Relaxed structures: R-3m PdCoO2(0001) on R-3m Bi(01-12)

10 cells of PdCoO2(0001) on 3 of Bi(01-12), with [10-10] along [01-1-1]; the film is strained by −1.8% and −3.6% in the plane and +1.3% along its normal. The learned potential PET-MAD placed the film on the substrate, for up to three pairs of terminations. DFT then relaxed up to 6 Å on each side of the interface, with the rest of the substrate held and the rest of the film rigid, and the same atoms of each slab alone.

The interface (24 Bi, 20 Co, 40 O and 20 Pd atoms), relaxed in r2SCAN+rVV10:
104
Lattice="0 4.7916 0 -13.5711 0 0 0 0 35.84" pbc="T T F"
Bi -11.318 0.256 7.15
Bi -6.794 0.256 7.15
Bi -2.271 0.256 7.15
Bi -9.057 3.027 7.087
Bi -4.533 3.027 7.087
Bi -0.009 3.027 7.087
Bi -11.317 0.551 10.2
Bi -6.793 0.551 10.2
Bi -2.27 0.551 10.2
Bi -9.055 2.61 10.163
Bi -4.531 2.61 10.163
Bi -0.007 2.61 10.163
Bi -11.305 0.193 13.418
Bi -6.779 0.191 13.42
Bi -2.256 0.182 13.411
Bi -9.043 2.957 13.365
Bi -4.514 2.967 13.367
Bi 0.001 2.967 13.367
Bi -13.514 0.414 16.526
Bi -4.583 0.417 16.531
Bi -11.294 2.781 16.512
Bi -6.804 2.781 16.508
Bi -9.047 0.386 16.555
Bi -2.258 2.728 16.575
Pd -11.769 1.546 18.791
Pd -6.291 1.547 18.786
Pd -9.03 1.609 18.84
Pd -3.589 1.591 18.769
Pd -0.903 1.593 18.769
Pd -13.092 3.945 18.801
Pd -4.968 3.945 18.805
Pd -10.38 3.983 18.76
Pd -7.682 3.984 18.761
Pd -2.245 4.007 18.84
O -11.742 1.552 20.919
O -9.031 1.582 20.94
O -6.319 1.552 20.917
O -3.599 1.569 20.916
O -0.891 1.569 20.916
O -13.103 3.946 20.919
O -4.958 3.946 20.921
O -10.384 3.966 20.913
O -7.678 3.966 20.913
O -2.245 3.976 20.939
Co -13.102 0.755 21.905
Co -10.389 0.759 21.912
Co -7.673 0.759 21.912
Co -4.96 0.755 21.905
Co -2.245 0.763 21.914
Co -11.743 3.15 21.904
Co -9.031 3.16 21.914
Co -6.319 3.15 21.904
Co -3.604 3.154 21.913
Co -0.886 3.154 21.913
O -13.099 2.34 22.903
O -10.389 2.348 22.908
O -7.673 2.348 22.908
O -4.962 2.34 22.903
O -2.245 2.35 22.91
O -11.747 4.737 22.903
O -9.03 4.747 22.91
O -6.315 4.737 22.903
O -3.604 4.743 22.908
O -0.887 4.743 22.908
Pd -13.102 2.35 24.903
Pd -10.388 2.35 24.903
Pd -7.674 2.35 24.903
Pd -4.96 2.35 24.903
Pd -2.245 2.35 24.903
Pd -11.745 4.746 24.903
Pd -9.031 4.746 24.903
Pd -6.317 4.746 24.903
Pd -3.602 4.746 24.903
Pd -0.888 4.746 24.903
O -13.102 2.357 26.866
O -10.388 2.357 26.866
O -7.674 2.357 26.866
O -4.96 2.357 26.866
O -2.245 2.357 26.866
O -11.745 4.753 26.866
O -9.031 4.753 26.866
O -6.317 4.753 26.866
O -3.602 4.753 26.866
O -0.888 4.753 26.866
Co -11.746 1.549 27.887
Co -9.032 1.549 27.887
Co -6.317 1.549 27.887
Co -3.603 1.549 27.887
Co -0.889 1.549 27.887
Co -13.103 3.945 27.887
Co -10.389 3.945 27.887
Co -7.675 3.945 27.887
Co -4.96 3.945 27.887
Co -2.246 3.945 27.887
O -13.103 0.744 28.787
O -10.389 0.744 28.787
O -7.674 0.744 28.787
O -4.96 0.744 28.787
O -2.246 0.744 28.787
O -11.746 3.14 28.787
O -9.031 3.14 28.787
O -6.317 3.14 28.787
O -3.603 3.14 28.787
O -0.889 3.14 28.787

The strained slab of R-3m PdCoO2(0001) alone (20 Co, 40 O and 20 Pd atoms), relaxed in r2SCAN+rVV10:
80
Lattice="0 4.7916 0 -13.5711 0 0 0 0 23.04" pbc="T T F"
Pd -11.743 1.562 6.54
Pd -9.029 1.562 6.54
Pd -6.314 1.562 6.54
Pd -3.6 1.562 6.54
Pd -0.886 1.562 6.54
Pd -13.1 3.958 6.54
Pd -10.386 3.958 6.54
Pd -7.672 3.958 6.54
Pd -4.957 3.958 6.54
Pd -2.243 3.958 6.54
O -11.746 1.564 8.609
O -9.032 1.564 8.609
O -6.318 1.564 8.609
O -3.603 1.564 8.609
O -0.889 1.564 8.609
O -13.103 3.96 8.609
O -10.389 3.96 8.609
O -7.675 3.96 8.609
O -4.96 3.96 8.609
O -2.246 3.96 8.609
Co -13.103 0.756 9.598
Co -10.389 0.756 9.598
Co -7.675 0.756 9.598
Co -4.96 0.756 9.598
Co -2.246 0.756 9.598
Co -11.746 3.152 9.599
Co -9.032 3.152 9.599
Co -6.317 3.152 9.599
Co -3.603 3.152 9.599
Co -0.889 3.152 9.599
O -13.103 2.344 10.595
O -10.389 2.344 10.595
O -7.675 2.344 10.595
O -4.96 2.344 10.595
O -2.246 2.344 10.595
O -11.746 4.74 10.595
O -9.032 4.74 10.595
O -6.317 4.74 10.595
O -3.603 4.74 10.595
O -0.889 4.74 10.595
Pd -13.104 2.347 12.601
Pd -10.39 2.347 12.601
Pd -7.676 2.347 12.601
Pd -4.961 2.347 12.601
Pd -2.247 2.347 12.601
Pd -11.747 4.742 12.601
Pd -9.033 4.742 12.601
Pd -6.318 4.742 12.601
Pd -3.604 4.742 12.601
Pd -0.89 4.742 12.601
O -13.104 2.354 14.563
O -10.39 2.354 14.563
O -7.675 2.354 14.563
O -4.961 2.354 14.563
O -2.247 2.354 14.563
O -11.747 4.75 14.563
O -9.033 4.75 14.563
O -6.318 4.75 14.563
O -3.604 4.75 14.563
O -0.89 4.75 14.563
Co -11.748 1.546 15.584
Co -9.033 1.546 15.584
Co -6.319 1.546 15.584
Co -3.605 1.546 15.584
Co -0.891 1.546 15.584
Co -13.105 3.941 15.584
Co -10.39 3.941 15.584
Co -7.676 3.941 15.584
Co -4.962 3.941 15.584
Co -2.248 3.941 15.584
O -13.104 0.741 16.484
O -10.39 0.741 16.484
O -7.676 0.741 16.484
O -4.962 0.741 16.484
O -2.248 0.741 16.484
O -11.747 3.137 16.484
O -9.033 3.137 16.484
O -6.319 3.137 16.484
O -3.605 3.137 16.484
O -0.89 3.137 16.484

The interface (24 Bi, 20 Co, 40 O and 20 Pd atoms), relaxed in r2SCAN+rVV10:
104
Lattice="0 4.7916 0 -13.5711 0 0 0 0 35.84" pbc="T T F"
Bi -11.318 0.256 7.014
Bi -6.794 0.256 7.014
Bi -2.271 0.256 7.014
Bi -9.057 3.027 6.951
Bi -4.533 3.027 6.951
Bi -0.009 3.027 6.951
Bi -9.055 2.61 10.027
Bi -4.531 2.61 10.027
Bi -0.007 2.61 10.027
Bi -11.317 0.551 10.064
Bi -6.793 0.551 10.064
Bi -2.27 0.551 10.064
Bi -11.303 0.189 13.312
Bi -2.264 0.194 13.309
Bi -9.046 2.967 13.266
Bi -4.519 2.971 13.27
Bi -6.785 0.176 13.411
Bi 0.001 2.978 13.376
Bi -11.262 0.639 16.534
Bi -2.238 0.639 16.524
Bi -9.046 2.778 16.524
Bi -4.447 2.78 16.53
Bi -6.748 0.705 16.766
Bi -13.533 2.76 16.755
O -10.824 0.431 18.812
O -8.039 0.437 18.83
O -5.42 0.436 18.831
O -2.639 0.43 18.811
O -12.198 2.834 18.834
O -9.425 2.81 18.815
O -4.037 2.81 18.815
O -1.261 2.833 18.832
O -13.515 0.435 18.851
O -6.73 2.813 18.855
Co -10.809 2.015 19.817
Co -8.076 2.012 19.846
Co -5.385 2.011 19.846
Co -2.652 2.014 19.815
Co -12.172 4.417 19.839
Co -9.439 4.411 19.809
Co -4.022 4.411 19.81
Co -1.288 4.417 19.838
Co -13.515 2.011 19.873
Co -6.73 4.402 19.866
O -12.145 1.211 20.838
O -9.456 1.198 20.812
O -4.005 1.198 20.812
O -1.316 1.21 20.836
O -13.516 3.615 20.848
O -10.791 3.599 20.809
O -8.104 3.602 20.833
O -5.357 3.602 20.834
O -2.668 3.598 20.808
O -6.73 1.21 20.85
Pd -12.154 1.214 22.825
Pd -9.449 1.205 22.815
Pd -6.73 1.214 22.83
Pd -4.011 1.205 22.815
Pd -1.307 1.213 22.825
Pd -13.516 3.615 22.829
Pd -10.797 3.603 22.813
Pd -8.093 3.607 22.823
Pd -5.367 3.607 22.824
Pd -2.663 3.603 22.813
O -12.159 1.213 24.822
O -9.445 1.213 24.822
O -6.731 1.213 24.822
O -4.016 1.213 24.822
O -1.302 1.213 24.822
O -13.516 3.608 24.822
O -10.802 3.608 24.822
O -8.088 3.608 24.822
O -5.373 3.608 24.822
O -2.659 3.608 24.822
Co -13.517 0.404 25.815
Co -10.803 0.404 25.815
Co -8.089 0.404 25.815
Co -5.375 0.404 25.815
Co -2.66 0.404 25.815
Co -12.16 2.8 25.815
Co -9.446 2.8 25.815
Co -6.732 2.8 25.815
Co -4.017 2.8 25.815
Co -1.303 2.8 25.815
O -13.516 1.994 26.785
O -10.802 1.994 26.785
O -8.088 1.994 26.785
O -5.373 1.994 26.785
O -2.659 1.994 26.785
O -12.159 4.389 26.785
O -9.445 4.389 26.785
O -6.731 4.389 26.785
O -4.016 4.389 26.785
O -1.302 4.389 26.785
Pd -13.502 2.009 28.875
Pd -10.788 2.009 28.875
Pd -8.074 2.009 28.875
Pd -5.36 2.009 28.875
Pd -2.646 2.009 28.875
Pd -12.145 4.404 28.875
Pd -9.431 4.404 28.875
Pd -6.717 4.404 28.875
Pd -4.003 4.404 28.875
Pd -1.289 4.404 28.875

The strained slab of R-3m PdCoO2(0001) alone (20 Co, 40 O and 20 Pd atoms), relaxed in r2SCAN+rVV10:
80
Lattice="0 4.7916 0 -13.5711 0 0 0 0 23.04" pbc="T T F"
O -13.514 0.428 6.513
O -10.8 0.428 6.513
O -8.086 0.428 6.513
O -5.372 0.428 6.513
O -2.658 0.428 6.512
O -12.157 2.824 6.513
O -9.444 2.824 6.513
O -6.729 2.824 6.513
O -4.015 2.824 6.513
O -1.301 2.824 6.513
Co -13.515 2.018 7.422
Co -10.8 2.018 7.422
Co -8.086 2.018 7.422
Co -5.372 2.018 7.422
Co -2.658 2.018 7.422
Co -12.158 4.414 7.422
Co -9.443 4.414 7.422
Co -6.729 4.414 7.422
Co -4.015 4.413 7.422
Co -1.301 4.414 7.422
O -12.158 1.209 8.447
O -9.443 1.209 8.447
O -6.729 1.209 8.447
O -4.015 1.209 8.447
O -1.3 1.209 8.447
O -13.515 3.604 8.447
O -10.8 3.604 8.447
O -8.086 3.604 8.447
O -5.372 3.604 8.447
O -2.658 3.604 8.447
Pd -12.158 1.21 10.428
Pd -9.444 1.21 10.428
Pd -6.73 1.21 10.428
Pd -4.016 1.21 10.428
Pd -1.302 1.21 10.428
Pd -13.515 3.606 10.428
Pd -10.801 3.606 10.428
Pd -8.087 3.606 10.428
Pd -5.373 3.606 10.428
Pd -2.659 3.606 10.428
O -12.159 1.211 12.432
O -9.445 1.211 12.432
O -6.731 1.211 12.432
O -4.017 1.211 12.432
O -1.303 1.211 12.432
O -13.516 3.607 12.432
O -10.802 3.607 12.432
O -8.088 3.607 12.432
O -5.374 3.607 12.432
O -2.66 3.607 12.432
Co -13.517 0.402 13.425
Co -10.803 0.402 13.425
Co -8.089 0.402 13.425
Co -5.375 0.402 13.425
Co -2.661 0.402 13.425
Co -12.16 2.798 13.425
Co -9.446 2.798 13.425
Co -6.732 2.798 13.425
Co -4.018 2.798 13.425
Co -1.304 2.798 13.425
O -13.516 1.992 14.395
O -10.802 1.992 14.395
O -8.088 1.992 14.395
O -5.374 1.992 14.395
O -2.659 1.992 14.395
O -12.159 4.387 14.395
O -9.445 4.387 14.395
O -6.731 4.387 14.395
O -4.017 4.387 14.395
O -1.302 4.387 14.395
Pd -13.503 2.007 16.486
Pd -10.789 2.007 16.486
Pd -8.075 2.007 16.486
Pd -5.36 2.007 16.486
Pd -2.646 2.007 16.486
Pd -12.146 4.402 16.486
Pd -9.432 4.402 16.486
Pd -6.717 4.402 16.486
Pd -4.003 4.402 16.486
Pd -1.289 4.402 16.486
